Relaxed point defects in SnZr3O8 (P1)

Each is one defect in a periodic cell, named by the atoms that it adds and removes. Nearby atoms may have rearranged, and its site needn't be the most stable one. Unless it was free, the lattice is the bulk crystal's, which may come from another functional.

O in place of one Sn atom (O57Sn6Zr21, charge -4), loosely relaxed in r2SCAN:
84
Lattice="-6.0023 -5.1906 5.2494 -10.239 4.9525 -0.1631 -3.6513 -0.1109 -10.8389" pbc="T T T"
O -6.094 1.071 -10.532
Zr -10.425 2.499 -9.478
O -8.698 1.332 -8.904
O -12.161 3.281 -8.639
O -6.816 -1.24 -8.433
O -11.415 1.114 -7.932
O -6.273 1.363 -7.771
O -9.591 -1.706 -7.652
O -14.744 3.216 -7.649
Zr -13.076 2.064 -7.132
Zr -8 2.256 -7.069
Zr -8.019 -2.984 -7.032
Zr -10.847 -0.431 -6.769
Zr -5.717 -0.316 -6.686
O -14.274 0.612 -6.397
O -9.316 -4.191 -6.29
O -9.208 0.852 -6.255
O -4.045 0.866 -6.163
O -12.388 -1.577 -5.826
O -12.273 3.548 -5.812
O -7.309 -1.404 -5.743
O -16.877 1.092 -5.627
O -11.975 1.021 -5.299
O -6.82 1.101 -5.196
O -15.101 -1.368 -5.033
O -10.049 -1.174 -4.92
O -4.871 -1.186 -4.879
O -9.836 3.892 -4.948
Sn -13.559 -0.153 -4.619
Sn -8.427 -0.035 -4.525
Sn -3.272 -0.021 -4.437
Zr -11.119 2.565 -4.06
Zr -11.203 -2.628 -4.023
Zr -6.129 -2.574 -4.007
O -14.598 1.299 -3.668
O -9.58 -3.589 -3.577
O -9.446 1.393 -3.549
O -4.297 1.413 -3.448
O -12.659 3.776 -3.155
O -12.79 -1.292 -3.115
O -7.621 -1.214 -3.081
O -17.893 -0.506 -3.146
O -12.134 1.299 -2.566
O -15.605 -1.788 -2.398
O -7.03 1.311 -2.427
O -6.89 -3.461 -2.266
O -10.228 3.48 -2.328
O -10.368 -1.628 -2.232
O -5.107 -1.484 -2.231
Zr -8.835 -2.967 -1.853
Zr -13.83 2.232 -1.832
Zr -8.712 2.266 -1.65
Zr -16.705 -0.321 -1.448
Zr -11.629 -0.336 -1.395
Zr -6.487 -0.346 -1.313
Zr -1.11 -0.178 -1.059
O -14.999 0.792 -0.969
O -9.933 0.817 -0.889
O -4.845 0.924 -0.764
O -13.157 -1.531 -0.453
O -8.039 -1.507 -0.354
O -7.687 3.51 -0.413
O -2.902 -1.335 -0.267
O -12.67 1.041 0.024
O -7.66 -4.072 0.186
O -7.579 1.026 0.19
O -10.659 3.636 0.294
O -10.795 -1.248 0.427
O -5.639 -1.187 0.509
Sn -14.253 -0.068 0.813
Sn -9.182 -0.094 0.847
Sn -4.041 0.005 0.93
Zr -12.005 -2.612 1.336
Zr -11.843 2.539 1.327
Zr -6.884 -2.542 1.435
O -5.195 -3.666 1.881
O -10.25 1.265 1.872
O -13.532 -1.389 2.199
O -8.396 -1.292 2.326
O -13.063 1.102 2.64
O -7.877 -3.777 2.93
O -11.114 -1.721 3.084
Zr -9.56 -2.913 3.676
Zr -12.391 -0.359 3.998

O in place of one Sn atom (O57Sn6Zr21, charge -6), loosely relaxed in r2SCAN:
84
Lattice="-6.0023 -5.1906 5.2494 -10.239 4.9525 -0.1631 -3.6513 -0.1109 -10.8389" pbc="T T T"
O -6.159 1.069 -10.472
Zr -10.381 2.682 -9.402
O -8.758 1.237 -8.799
O -6.837 -1.292 -8.479
O -11.88 3.637 -8.215
O -11.4 1.19 -7.968
O -6.249 1.339 -7.757
O -9.675 -1.66 -7.71
O -14.755 3.217 -7.656
Zr -13.029 2.142 -7.177
Zr -8.096 -2.904 -7.125
Zr -7.961 2.162 -7.018
Zr -10.84 -0.358 -6.751
Zr -5.76 -0.358 -6.665
Zr -16.094 -0.347 -6.667
O -14.27 0.631 -6.403
O -9.406 -4.116 -6.335
O -4.083 0.847 -6.117
O -9.296 0.944 -6.142
O -7.511 -1.163 -6.001
O -12.279 -1.556 -5.855
O -17.032 1.419 -5.797
O -12.399 3.527 -5.672
O -14.676 -2.025 -5.379
O -11.99 0.996 -5.299
O -6.856 1.141 -5.182
O -10.018 -1.205 -4.915
O -9.941 3.853 -4.946
O -5.02 -1.201 -4.814
Sn -13.684 -0.273 -4.645
Sn -8.414 -0.063 -4.478
O -15.828 -0.2 -4.422
Sn -3.381 -0.024 -4.359
Zr -11.195 -2.644 -4.054
Zr -11.197 2.51 -4
Zr -5.951 -2.941 -3.905
O -14.229 1.511 -3.696
O -9.62 -3.677 -3.516
O -9.489 1.357 -3.5
O -4.386 1.469 -3.425
O -12.758 -1.295 -3.14
O -7.601 -1.325 -3.096
O -12.685 3.849 -3.056
O -12.06 1.33 -2.452
O -7.061 -3.775 -2.356
O -15.429 -1.781 -2.364
O -7.064 1.285 -2.446
O -10.362 -1.63 -2.253
O -10.273 3.492 -2.282
O -5.216 -1.701 -2.142
Zr -8.876 -2.983 -1.815
Zr -13.82 2.174 -1.733
Zr -8.707 2.299 -1.65
Zr -16.827 -0.532 -1.481
Zr -11.621 -0.35 -1.394
Zr -6.515 -0.376 -1.335
Zr -1.205 -0.11 -1.087
O -15.058 0.681 -1.046
O -9.944 0.848 -0.877
O -4.821 0.771 -0.857
O -13.161 -1.524 -0.451
O -8.071 -1.508 -0.365
O -7.735 3.576 -0.348
O -2.938 -1.34 -0.244
O -12.749 1.042 0.027
O -7.731 -4.088 0.197
O -7.569 1.102 0.178
O -10.731 3.73 0.326
O -10.788 -1.21 0.397
O -5.717 -1.197 0.521
Sn -14.348 -0.092 0.794
Sn -9.169 -0.02 0.837
Sn -4.11 -0.004 0.934
Zr -12.062 -2.535 1.318
Zr -11.871 2.557 1.309
Zr -7.015 -2.538 1.455
O -5.278 -3.657 1.828
O -10.211 1.37 1.844
O -13.69 -1.464 2.15
O -8.479 -1.213 2.319
O -13.122 1.033 2.62
O -8.006 -3.676 2.993
O -11.248 -1.573 2.985
Zr -9.778 -2.769 3.772

O in place of one Sn atom (O57Sn6Zr21, charge -1, atomic moments summing to 0.9 μB), loosely relaxed in r2SCAN:
84
Lattice="-6.0023 -5.1906 5.2494 -10.239 4.9525 -0.1631 -3.6513 -0.1109 -10.8389" pbc="T T T"
O -6.042 1.072 -10.555
O -14.02 3.778 -10.211
O -12.967 4.441 -9.625
Zr -10.379 2.457 -9.504
O -8.695 1.347 -8.947
O -12.263 3.64 -8.713
O -6.832 -1.25 -8.411
O -11.423 1.303 -7.926
O -6.301 1.352 -7.794
O -9.594 -1.684 -7.65
O -14.746 3.248 -7.681
Zr -13.137 2.088 -7.121
Zr -7.992 2.264 -7.084
Zr -8.028 -2.947 -7.011
Zr -16.052 -0.478 -6.807
Zr -10.838 -0.358 -6.779
Zr -5.724 -0.288 -6.661
O -14.281 0.642 -6.387
O -9.328 -4.173 -6.258
O -9.189 0.866 -6.264
O -4.035 0.873 -6.175
O -12.28 3.583 -5.858
O -12.374 -1.549 -5.83
O -7.287 -1.419 -5.718
O -16.914 1.046 -5.611
O -11.974 1.048 -5.293
O -6.81 1.094 -5.196
O -15.092 -1.364 -5.038
O -10.033 -1.167 -4.947
O -4.847 -1.198 -4.878
O -9.884 3.899 -4.888
Sn -13.541 -0.146 -4.609
Sn -8.406 -0.052 -4.512
Sn -3.266 0.003 -4.444
Zr -11.198 -2.6 -4.031
Zr -6.107 -2.604 -4.009
Zr -11.141 2.532 -4.01
O -14.569 1.29 -3.63
O -9.602 -3.611 -3.528
O -9.436 1.395 -3.548
O -4.282 1.445 -3.456
O -12.79 -1.304 -3.108
O -7.597 -1.271 -3.054
O -12.664 3.804 -3.136
O -7.071 -3.829 -2.493
O -12.136 1.285 -2.542
O -6.988 1.29 -2.456
O -15.679 -1.771 -2.425
O -10.35 -1.614 -2.256
O -5.144 -1.606 -2.196
O -10.265 3.432 -2.165
Zr -8.819 -2.925 -1.797
Zr -13.805 2.209 -1.781
Zr -8.67 2.215 -1.682
Zr -16.706 -0.36 -1.404
Zr -11.625 -0.357 -1.386
Zr -6.432 -0.338 -1.316
Zr -1.152 -0.038 -1.175
O -15.062 0.788 -0.947
O -9.943 0.845 -0.864
O -4.761 0.889 -0.79
O -13.176 -1.541 -0.445
O -7.962 -1.504 -0.351
O -7.681 3.456 -0.382
O -2.59 -1.397 -0.184
O -12.718 1.009 0.05
O -7.65 -4.031 0.163
O -7.536 0.997 0.183
O -10.769 -1.253 0.41
O -5.499 -1.226 0.477
Sn -14.292 -0.108 0.809
Sn -9.173 -0.085 0.832
Sn -3.967 0.022 0.942
Zr -11.997 -2.607 1.327
Zr -6.825 -2.494 1.419
Zr -11.941 2.437 1.421
O -10.223 1.339 1.829
O -5.173 -3.685 1.929
O -13.532 -1.357 2.235
O -8.35 -1.211 2.323
O -12.98 1.187 2.685
O -7.869 -3.736 2.889
O -11.112 -1.693 3.078
Zr -9.57 -2.855 3.66

O in place of one Sn atom (O57Sn6Zr21, charge -3, atomic moments summing to 0.9 μB), loosely relaxed in r2SCAN:
84
Lattice="-6.0023 -5.1906 5.2494 -10.239 4.9525 -0.1631 -3.6513 -0.1109 -10.8389" pbc="T T T"
O -6.079 1.069 -10.525
Zr -10.343 2.43 -9.529
O -8.682 1.32 -8.907
O -12.261 3.28 -8.774
O -6.811 -1.237 -8.427
O -11.406 1.224 -7.908
O -6.275 1.368 -7.764
O -14.736 3.23 -7.661
O -9.591 -1.689 -7.642
Zr -13.131 2.044 -7.103
Zr -7.99 2.27 -7.069
Zr -8.014 -2.968 -7.026
Zr -10.841 -0.393 -6.768
Zr -5.717 -0.309 -6.679
O -14.289 0.606 -6.377
O -9.317 -4.175 -6.27
O -9.2 0.874 -6.251
O -4.04 0.867 -6.164
O -12.255 3.56 -5.861
O -12.372 -1.567 -5.823
O -7.298 -1.406 -5.729
O -16.892 1.074 -5.611
O -11.991 1.029 -5.299
O -6.813 1.101 -5.19
O -15.075 -1.391 -5.043
O -10.038 -1.165 -4.928
O -4.849 -1.2 -4.886
O -9.847 3.923 -4.947
Sn -13.546 -0.163 -4.604
Sn -8.418 -0.031 -4.516
Sn -3.271 -0.009 -4.436
Zr -11.125 2.563 -4.063
Zr -11.175 -2.636 -4.023
Zr -6.125 -2.574 -4.008
O -14.601 1.281 -3.658
O -9.449 1.404 -3.553
O -9.554 -3.605 -3.548
O -4.298 1.417 -3.439
O -17.998 -0.614 -3.277
O -12.67 3.763 -3.172
O -12.795 -1.306 -3.104
O -7.617 -1.225 -3.066
O -12.13 1.294 -2.571
O -15.659 -1.779 -2.429
O -7.038 1.312 -2.423
O -6.934 -3.557 -2.318
O -10.231 3.488 -2.331
O -10.366 -1.621 -2.244
O -5.127 -1.517 -2.219
Zr -8.837 -2.933 -1.811
Zr -13.824 2.224 -1.833
Zr -8.725 2.266 -1.657
Zr -16.692 -0.324 -1.421
Zr -11.636 -0.34 -1.394
Zr -6.482 -0.338 -1.31
Zr -1.102 -0.161 -1.051
O -15.017 0.789 -0.959
O -9.934 0.815 -0.885
O -4.846 0.938 -0.749
O -13.171 -1.528 -0.447
O -7.667 3.48 -0.4
O -8.026 -1.504 -0.343
O -2.883 -1.343 -0.266
O -12.678 1.038 0.023
O -7.656 -4.062 0.181
O -7.571 1.002 0.203
O -10.643 3.634 0.299
O -10.794 -1.257 0.419
O -5.625 -1.186 0.509
Sn -14.253 -0.06 0.826
Sn -9.192 -0.099 0.845
Sn -4.019 -0.008 0.925
Zr -12.007 -2.611 1.347
Zr -11.856 2.538 1.322
Zr -6.875 -2.528 1.451
O -5.192 -3.658 1.896
O -10.239 1.275 1.877
O -13.537 -1.381 2.212
O -8.378 -1.245 2.339
O -13.051 1.113 2.658
O -7.88 -3.768 2.929
O -11.111 -1.712 3.084
Zr -9.555 -2.899 3.685
Zr -12.399 -0.361 4

O in place of one Sn atom (O57Sn6Zr21, charge -5, atomic moments summing to 0.9 μB), loosely relaxed in r2SCAN:
84
Lattice="-6.0023 -5.1906 5.2494 -10.239 4.9525 -0.1631 -3.6513 -0.1109 -10.8389" pbc="T T T"
O -6.167 1.086 -10.493
Zr -10.457 2.66 -9.416
O -8.777 1.266 -8.823
O -6.841 -1.255 -8.456
O -11.898 3.632 -8.216
O -11.408 1.192 -7.959
O -6.264 1.358 -7.763
O -9.649 -1.671 -7.708
O -14.757 3.234 -7.654
Zr -13.052 2.147 -7.178
Zr -8.107 -2.929 -7.101
Zr -7.983 2.202 -7.065
Zr -10.825 -0.365 -6.77
Zr -16.076 -0.41 -6.744
Zr -5.759 -0.335 -6.669
O -14.291 0.646 -6.384
O -9.418 -4.128 -6.318
O -9.254 0.917 -6.183
O -4.073 0.848 -6.12
O -12.278 -1.551 -5.865
O -7.437 -1.269 -5.916
O -17.075 1.319 -5.69
O -12.394 3.525 -5.669
O -14.73 -1.877 -5.284
O -11.977 1.003 -5.299
O -6.837 1.118 -5.187
O -9.92 3.82 -4.983
O -10.006 -1.202 -4.929
O -4.982 -1.191 -4.811
Sn -13.603 -0.234 -4.665
O -16.06 -0.18 -4.562
Sn -8.405 -0.061 -4.492
Sn -3.355 -0.015 -4.357
Zr -11.177 -2.644 -4.055
Zr -11.193 2.522 -3.999
Zr -5.991 -2.801 -3.891
O -14.335 1.413 -3.659
O -9.611 -3.676 -3.516
O -9.483 1.358 -3.522
O -4.368 1.46 -3.42
O -12.738 -1.283 -3.148
O -7.588 -1.311 -3.086
O -12.696 3.822 -3.055
O -12.081 1.326 -2.464
O -7.041 -3.759 -2.355
O -15.425 -1.699 -2.449
O -7.069 1.29 -2.449
O -10.355 -1.63 -2.253
O -10.261 3.5 -2.311
O -5.195 -1.659 -2.131
Zr -8.871 -2.98 -1.811
Zr -13.827 2.169 -1.723
Zr -8.73 2.277 -1.661
Zr -16.835 -0.522 -1.481
Zr -11.625 -0.355 -1.395
Zr -6.516 -0.357 -1.315
Zr -1.195 -0.139 -1.077
O -15.075 0.698 -1.022
O -9.951 0.831 -0.879
O -4.847 0.831 -0.819
O -13.165 -1.535 -0.457
O -8.063 -1.515 -0.361
O -7.736 3.526 -0.393
O -2.943 -1.34 -0.226
O -12.752 1.035 0.04
O -7.712 -4.094 0.194
O -7.588 1.077 0.186
O -10.721 3.691 0.309
O -10.796 -1.223 0.408
O -5.702 -1.193 0.524
Sn -14.354 -0.11 0.774
Sn -9.185 -0.04 0.845
Sn -4.109 0.012 0.946
Zr -12.053 -2.561 1.322
Zr -11.891 2.558 1.324
Zr -6.985 -2.544 1.441
O -5.255 -3.673 1.846
O -10.223 1.357 1.852
O -13.637 -1.41 2.169
O -8.452 -1.225 2.32
O -13.087 1.098 2.673
O -7.991 -3.699 2.973
O -11.206 -1.624 3.014
Zr -9.707 -2.808 3.764

Zr in place of one O atom (O55Sn7Zr22, charge +2), loosely relaxed in r2SCAN:
84
Lattice="-6.0023 -5.1906 5.2494 -10.239 4.9525 -0.1631 -3.6513 -0.1109 -10.8389" pbc="T T T"
O -5.758 0.929 -10.266
Zr -10.356 2.497 -9.382
O -8.58 1.391 -8.919
Zr -4.592 0.08 -8.667
O -6.704 -1.151 -8.41
O -11.839 3.695 -8.417
O -11.363 1.196 -7.918
O -9.561 -1.679 -7.689
O -6.152 1.404 -7.701
O -14.721 3.289 -7.634
Zr -13.045 2.113 -7.174
Zr -8.034 -2.902 -7.136
Zr -7.967 2.208 -7.026
Zr -10.848 -0.413 -6.766
O -3.923 0.746 -6.503
Zr -5.87 -0.296 -6.376
O -14.275 0.694 -6.422
O -9.178 0.777 -6.238
O -12.424 -1.63 -5.814
O -12.327 3.537 -5.758
O -7.342 -1.544 -5.602
O -16.866 0.985 -5.481
O -11.953 0.965 -5.288
O -15.148 -1.338 -5.077
O -6.868 1.081 -5.126
O -9.998 -1.307 -4.969
O -9.937 3.846 -4.955
O -4.865 -1.095 -4.76
Sn -18.426 -0.075 -4.759
Sn -13.618 -0.108 -4.642
Sn -3.206 0.007 -4.462
Sn -8.489 -0.083 -4.448
Zr -11.397 -2.36 -4.001
Zr -11.172 2.503 -4.011
Zr -6.074 -2.5 -3.881
O -14.59 1.342 -3.65
O -9.451 1.378 -3.5
O -12.84 -1.204 -3.079
O -12.661 3.829 -3.106
O -7.617 -1.205 -2.969
O -7.116 -3.759 -2.486
O -12.139 1.314 -2.509
O -15.477 -1.782 -2.364
O -6.954 1.416 -2.404
O -10.32 -1.638 -2.329
O -10.242 3.45 -2.283
O -5.201 -1.596 -2.137
Zr -13.87 2.148 -1.77
Zr -8.748 -2.801 -1.663
Zr -8.691 2.267 -1.661
Zr -16.78 -0.481 -1.504
Zr -11.597 -0.334 -1.379
Zr -6.407 -0.219 -1.283
Zr -1.236 -0.224 -1.218
O -15.118 0.724 -1.018
O -9.938 0.864 -0.862
O -4.621 0.935 -0.811
O -13.127 -1.568 -0.415
O -7.949 -1.425 -0.321
O -7.857 3.703 -0.313
O -2.853 -1.377 -0.245
O -12.762 0.973 0.028
O -7.693 -3.979 0.111
O -7.544 1.132 0.169
O -10.702 -1.26 0.353
O -10.68 3.762 0.415
O -5.607 -1.094 0.525
Sn -14.374 -0.159 0.729
Sn -9.137 -0.04 0.841
Sn -3.992 0.02 0.927
Zr -12.029 -2.536 1.291
Zr -11.917 2.366 1.299
Zr -6.818 -2.495 1.406
O -10.261 -3.7 1.661
O -5.099 -3.601 1.82
O -10.186 1.361 1.834
O -13.538 -1.288 2.224
O -8.353 -1.231 2.323
O -12.931 1.262 2.771
O -7.813 -3.733 2.946
O -11.09 -1.624 2.981
Zr -9.555 -2.809 3.506
Zr -12.327 -0.338 3.933
O -5.51 -4.24 4.43

Zr in place of one O atom (O55Sn7Zr22, charge +4), loosely relaxed in r2SCAN:
84
Lattice="-6.0023 -5.1906 5.2494 -10.239 4.9525 -0.1631 -3.6513 -0.1109 -10.8389" pbc="T T T"
O -6.097 1.032 -10.561
Zr -10.344 2.488 -9.433
Sn -13.175 4.553 -9.417
O -8.655 1.352 -8.875
O -6.795 -1.279 -8.431
O -11.809 3.575 -8.335
O -11.401 1.171 -7.884
O -14.526 3.488 -7.935
O -9.531 -1.559 -7.813
O -6.299 1.349 -7.8
Zr -7.983 -2.835 -7.324
Zr -13.052 2.086 -7.107
Zr -8.013 2.238 -6.997
Zr -16.028 -0.449 -6.812
Zr -10.818 -0.404 -6.771
Zr -5.752 -0.298 -6.672
O -14.433 0.862 -6.23
O -9.24 0.866 -6.183
O -9.415 -3.81 -6.101
O -4.071 0.817 -6.11
O -12.416 -1.544 -5.821
O -7.418 -1.433 -5.781
O -12.315 3.576 -5.743
O -17.092 1.114 -5.365
O -11.983 1.006 -5.274
O -6.78 1.097 -5.222
O -15.056 -1.379 -5.102
O -9.89 3.763 -5.05
O -4.789 -1.275 -5.005
O -9.985 -1.32 -4.916
Sn -13.562 -0.13 -4.626
Sn -8.404 0.124 -4.455
Zr -8.577 -2.913 -4.408
Sn -3.282 -0.028 -4.379
Zr -11.595 -2.597 -4.123
Zr -11.19 2.55 -4.005
Zr -5.738 -2.612 -3.931
O -14.527 1.181 -3.455
O -9.544 1.395 -3.453
O -4.356 1.388 -3.411
O -7.608 -1.275 -3.179
O -12.649 -1.2 -3.063
O -12.685 3.842 -3.05
O -9.987 -2.685 -2.882
O -7.364 -3.719 -2.482
O -7.096 1.368 -2.478
O -15.423 -1.682 -2.433
O -12.155 1.4 -2.409
O -10.19 3.63 -2.389
O -5.146 -1.548 -2.245
Zr -13.888 2.228 -1.628
Zr -8.763 2.351 -1.603
Zr -16.764 -0.464 -1.495
Zr -8.824 -2.867 -1.265
Zr -11.69 -0.228 -1.306
Zr -6.414 -0.208 -1.335
Zr -1.22 -0.128 -1.225
O -15.169 0.795 -0.904
O -9.93 0.752 -0.895
O -4.837 0.978 -0.747
O -13.116 -1.538 -0.383
O -7.843 -1.394 -0.275
O -7.798 3.668 -0.273
O -2.724 -1.343 -0.205
O -10.523 -1.521 0.073
O -12.754 0.957 0.08
O -10.495 3.472 0.134
O -7.705 -4.003 0.202
O -7.57 1.107 0.187
O -5.441 -1.299 0.384
Sn -14.402 -0.211 0.78
Sn -9.152 -0.061 0.862
Sn -4.038 0.007 0.951
Zr -11.997 -2.563 1.312
Zr -11.887 2.454 1.312
Zr -6.819 -2.467 1.42
O -10.218 1.297 1.89
O -5.202 -3.762 1.959
O -13.525 -1.302 2.256
O -8.38 -1.264 2.32
O -12.874 1.274 2.784
O -7.858 -3.709 2.923
O -11.087 -1.577 2.968
Zr -9.595 -2.851 3.6

Zr in place of one O atom (O55Sn7Zr22, charge +6), loosely relaxed in r2SCAN:
84
Lattice="-6.0023 -5.1906 5.2494 -10.239 4.9525 -0.1631 -3.6513 -0.1109 -10.8389" pbc="T T T"
O -6.008 1.067 -10.537
Zr -10.204 2.691 -9.244
O -8.629 1.416 -8.898
O -6.794 -1.256 -8.407
O -11.861 3.854 -8.376
O -11.462 1.162 -8.231
O -14.547 3.413 -7.883
O -6.172 1.356 -7.818
O -9.593 -1.737 -7.599
Zr -13.047 2.193 -7.204
Zr -7.86 2.243 -7.083
Zr -8.018 -2.981 -7.048
Zr -15.884 -0.378 -6.795
Zr -10.873 -0.37 -6.842
Zr -5.576 -0.325 -6.735
O -9.22 0.858 -6.444
O -14.311 0.853 -6.297
O -9.276 -4.35 -6.199
O -4.046 0.912 -6.054
O -12.321 -1.553 -5.791
O -7.116 -1.53 -5.817
O -12.303 3.608 -5.747
O -17.145 0.899 -5.363
O -11.894 1.035 -5.417
O -6.774 1.129 -5.252
O -14.967 -1.312 -5.078
Sn -8.299 -0.129 -4.983
O -9.917 3.868 -4.957
O -9.952 -1.229 -4.918
O -4.782 -1.239 -4.941
Sn -18.739 -0.223 -4.605
Sn -13.445 -0.095 -4.602
Sn -3.316 0.023 -4.325
Zr -11.221 -2.622 -4.062
Zr -11.218 2.575 -4.104
Zr -5.966 -2.586 -3.999
O -9.405 1.337 -3.667
O -14.545 1.244 -3.584
O -9.537 -3.761 -3.448
O -4.548 1.273 -3.265
O -7.505 -1.094 -3.193
O -12.717 -1.329 -3.072
O -12.726 3.762 -3.085
O -12.073 1.23 -2.512
O -7.063 -3.672 -2.401
O -15.43 -1.662 -2.36
O -10.337 3.595 -2.44
O -5.103 -1.627 -2.256
Zr -9 -0.035 -2.318
O -10.299 -1.58 -2.185
O -7.37 1.326 -1.885
Zr -13.807 2.139 -1.766
Zr -8.778 -3.011 -1.599
Zr -16.744 -0.379 -1.423
Zr -8.897 2.786 -1.43
Zr -11.843 -0.395 -1.262
Zr -6.134 -0.281 -1.311
Zr -1.334 -0.153 -1.19
O -15.103 0.822 -0.885
O -9.867 0.937 -0.749
O -4.778 1.017 -0.629
O -8.064 -1.087 -0.514
O -13.25 -1.56 -0.332
O -2.774 -1.376 -0.201
O -7.693 3.631 -0.098
O -12.731 0.979 0.1
O -7.742 -3.9 0.174
O -10.38 3.619 0.22
O -10.825 -1.351 0.406
O -5.61 -1.11 0.532
Sn -14.375 -0.147 0.831
Sn -9.335 -0.165 1.031
Sn -3.96 0.045 1.035
Zr -11.903 2.527 1.335
Zr -12.071 -2.604 1.421
Zr -6.756 -2.55 1.49
O -10.309 1.289 1.911
O -5.159 -3.704 1.991
O -8.368 -1.324 2.333
O -13.593 -1.315 2.375
O -12.899 1.288 2.835
O -7.94 -3.784 2.886
O -11.092 -1.639 3.05
Zr -9.553 -2.826 3.716

Zr in place of one O atom (O55Sn7Zr22, charge -2), loosely relaxed in r2SCAN:
84
Lattice="-6.0023 -5.1906 5.2494 -10.239 4.9525 -0.1631 -3.6513 -0.1109 -10.8389" pbc="T T T"
O -6.105 1.062 -10.599
Zr -10.404 2.49 -9.434
Sn -13.396 4.716 -9.19
O -8.687 1.333 -8.926
O -6.793 -1.296 -8.463
O -11.898 3.556 -8.368
O -11.401 1.14 -7.904
O -6.304 1.264 -7.897
O -14.551 3.435 -7.859
O -9.518 -1.645 -7.741
Zr -7.931 -2.929 -7.185
Zr -13.023 2.058 -7.123
Zr -7.958 2.195 -7.046
Zr -16.075 -0.448 -6.776
Zr -10.785 -0.452 -6.74
Zr -5.733 -0.298 -6.637
O -14.34 0.74 -6.344
O -3.958 0.809 -6.258
O -9.225 0.862 -6.261
O -9.348 -4.094 -6.242
O -12.463 -1.545 -5.81
O -7.131 -1.542 -5.772
O -12.312 3.563 -5.779
O -17.007 0.986 -5.56
O -6.639 1.215 -5.355
O -11.954 1.004 -5.28
O -10.045 -1.521 -5.056
O -15.122 -1.35 -5.031
O -9.926 3.867 -4.992
O -4.759 -1.158 -4.921
Sn -13.568 -0.144 -4.635
Zr -8.519 -2.939 -4.444
Sn -3.225 0.047 -4.435
Sn -8.403 0.144 -4.339
Zr -11.459 -2.61 -4.062
Zr -11.209 2.602 -4.004
Zr -5.898 -2.509 -3.929
O -14.516 1.261 -3.587
O -4.296 1.471 -3.488
O -9.562 1.615 -3.47
O -12.795 -1.241 -3.081
O -12.669 3.869 -3.092
O -7.487 -1.542 -2.777
O -7.202 -3.923 -2.599
O -12.106 1.332 -2.489
O -7.082 1.315 -2.458
O -15.484 -1.769 -2.401
O -10.393 -1.737 -2.262
O -10.215 3.643 -2.309
O -5.048 -1.523 -2.205
Zr -13.83 2.168 -1.74
Zr -8.766 2.33 -1.639
Zr -8.778 -2.835 -1.549
Zr -16.767 -0.475 -1.529
Zr -11.596 -0.366 -1.401
Zr -6.472 -0.323 -1.3
Zr -1.2 -0.094 -1.175
O -15.13 0.772 -1.003
O -9.914 0.814 -0.873
O -4.811 0.913 -0.806
O -13.176 -1.511 -0.427
O -7.758 3.536 -0.318
O -7.975 -1.44 -0.211
O -2.792 -1.359 -0.24
O -12.765 1.013 0.016
O -7.623 -4.006 0.139
O -7.53 1.035 0.219
O -10.586 3.608 0.262
O -10.747 -1.231 0.415
O -5.539 -1.237 0.448
Sn -14.361 -0.159 0.73
Sn -9.155 -0.043 0.904
Sn -4.019 0.006 0.924
Zr -12.02 -2.552 1.327
Zr -11.944 2.441 1.277
Zr -6.831 -2.498 1.441
O -5.157 -3.708 1.879
O -10.195 1.368 1.861
O -13.549 -1.311 2.231
O -8.369 -1.253 2.376
O -12.864 1.196 2.693
O -7.869 -3.719 2.886
O -11.132 -1.678 3.085
Zr -9.592 -2.866 3.641

Zr in place of one O atom (O55Sn7Zr22, charge -4), loosely relaxed in r2SCAN:
84
Lattice="-6.0023 -5.1906 5.2494 -10.239 4.9525 -0.1631 -3.6513 -0.1109 -10.8389" pbc="T T T"
Zr -10.468 2.487 -9.365
O -8.684 1.485 -8.984
O -6.891 -1.434 -8.445
O -11.96 3.715 -8.43
O -6.363 0.992 -8.086
O -11.444 1.204 -7.993
O -14.704 3.255 -7.716
O -9.734 -1.659 -7.544
Zr -8.165 -2.868 -7.306
Zr -13.064 2.131 -7.161
Zr -7.867 2.144 -7.075
Zr -5.674 -0.366 -6.678
Zr -10.967 -0.349 -6.68
O -14.376 0.747 -6.432
O -9.144 0.726 -6.349
O -3.982 0.829 -6.273
O -6.928 -1.981 -5.758
O -12.422 -1.665 -5.791
O -12.414 3.626 -5.826
O -11.912 1.155 -5.478
O -6.637 1.151 -5.506
O -11.982 -4.134 -5.429
Zr -16.103 1.167 -5.345
O -15.622 -1.022 -4.951
O -10.064 3.885 -5.04
O -10.21 -1.167 -4.874
O -4.832 -0.931 -4.815
Sn -18.64 -0.156 -4.806
Sn -8.471 -0.108 -4.49
Sn -3.135 0.098 -4.495
Sn -13.538 -0.167 -4.388
Zr -11.202 2.532 -4.094
Zr -11.228 -2.671 -4.038
O -9.514 1.447 -3.657
O -14.731 1.722 -3.727
O -9.55 -3.759 -3.584
Zr -6.08 -1.786 -3.516
O -12.661 3.804 -3.133
O -12.616 -1.659 -2.914
O -6.992 -3.748 -2.784
O -12.188 1.132 -2.706
O -6.894 1.159 -2.465
O -15.498 -1.824 -2.358
O -7.635 -1.29 -2.308
O -10.286 -1.768 -2.2
O -10.277 3.373 -2.237
Zr -8.705 -2.938 -1.76
O -5.019 -1.365 -1.837
Zr -8.714 2.061 -1.804
Zr -13.79 2.154 -1.811
Zr -16.726 -0.44 -1.592
Zr -11.637 -0.458 -1.381
Zr -1.265 -0.227 -1.232
O -15.037 0.729 -1.192
Zr -6.502 -0.214 -0.97
O -9.875 0.652 -0.953
O -4.78 1.038 -0.684
O -13.142 -1.61 -0.448
O -7.984 3.356 -0.408
O -2.841 -1.315 -0.224
O -12.485 1.204 -0.168
O -7.559 -3.973 -0.032
O -8.112 -1.533 -0.022
O -7.63 1.039 0.262
O -10.882 -1.203 0.501
O -10.654 3.94 0.467
O -5.644 -0.958 0.768
Sn -14.363 -0.155 0.796
Sn -9.259 -0.096 0.916
Sn -3.919 0.111 1.018
Zr -12.002 -2.74 1.242
Zr -11.88 2.55 1.264
Zr -6.942 -2.408 1.489
O -10.196 -3.718 1.735
O -5.206 -3.351 1.743
O -10.24 1.394 1.793
O -13.475 -1.73 2.273
O -8.463 -1.186 2.486
O -7.839 -3.839 2.77
O -10.998 -1.785 3.056
O -13.03 1.065 3.152
Zr -9.462 -2.921 3.669
Zr -12.465 -0.788 3.835
O -5.712 -4.141 4.399
